Relaxed crystal structures

BaHf2N3 (P-3m1), relaxed in r2SCAN:
{"group": "P-3m1", "cell": {"a": 3.296, "c": 9.059}, "sites": [["Ba", "1a", 0, 0, 0], ["Hf", "2d", "1/3", "2/3", 0.6529], ["N", "2d", "1/3", "2/3", 0.2357], ["N", "1b", 0, 0, 0.5]]}

SrHf2N3 (Immm), relaxed in r2SCAN:
{"group": "Immm", "cell": {"a": 3.262, "b": 10.14, "c": 4.816}, "sites": [["Sr", "2a", 0, 0, 0], ["Hf", "4g", 0, 0.3338, 0], ["N", "2c", 0.5, 0.5, 0], ["N", "4h", 0, 0.3067, 0.5]]}

BaSr2Hf6N9 (P-31m), relaxed in r2SCAN:
{"group": "P-31m", "cell": {"a": 5.688, "c": 8.725}, "sites": [["Ba", "1a", 0, 0, 0], ["Sr", "2c", "1/3", "2/3", 0], ["Hf", "6k", 0.3343, 0, 0.6558], ["N", "6k", 0.3379, 0, 0.221], ["N", "1b", 0, 0, 0.5], ["N", "2d", "1/3", "2/3", 0.5]]}

BaSr2Hf6N9 (P-31m), relaxed in PBEsol:
{"group": "P-31m", "cell": {"a": 5.656, "c": 8.653}, "sites": [["Ba", "1a", 0, 0, 0], ["Sr", "2c", "1/3", "2/3", 0], ["Hf", "6k", 0.334, 0, 0.6557], ["N", "6k", 0.3375, 0, 0.2193], ["N", "1b", 0, 0, 0.5], ["N", "2d", "1/3", "2/3", 0.5]]}

BaSr2Hf6N9 (P-3m1), relaxed in r2SCAN:
{"group": "P-3m1", "cell": {"a": 3.283, "c": 26.16}, "sites": [["Ba", "1a", 0, 0, 0], ["Sr", "2c", 0, 0, 0.3368], ["Hf", "2d", "1/3", "2/3", 0.8794], ["Hf", "2d", "1/3", "2/3", 0.2251], ["Hf", "2d", "1/3", "2/3", 0.5514], ["N", "2d", "1/3", "2/3", 0.0813], ["N", "2c", 0, 0, 0.1736], ["N", "2d", "1/3", "2/3", 0.7329], ["N", "2d", "1/3", "2/3", 0.4062], ["N", "1b", 0, 0, 0.5]]}

BaSr2Hf6N9 (P63/mmc), relaxed in r2SCAN:
{"group": "P6_3/mmc", "cell": {"a": 3.282, "c": 52.237}, "sites": [["Ba", "2b", 0, 0, 0.25], ["Sr", "4e", 0, 0, 0.0816], ["Hf", "4f", "1/3", "2/3", 0.0257], ["Hf", "4f", "1/3", "2/3", 0.8623], ["Hf", "4f", "1/3", "2/3", 0.1896], ["N", "2a", 0, 0, 0], ["N", "4f", "1/3", "2/3", 0.953], ["N", "4f", "1/3", "2/3", 0.1166], ["N", "4e", 0, 0, 0.1634], ["N", "4f", "1/3", "2/3", 0.7901]]}
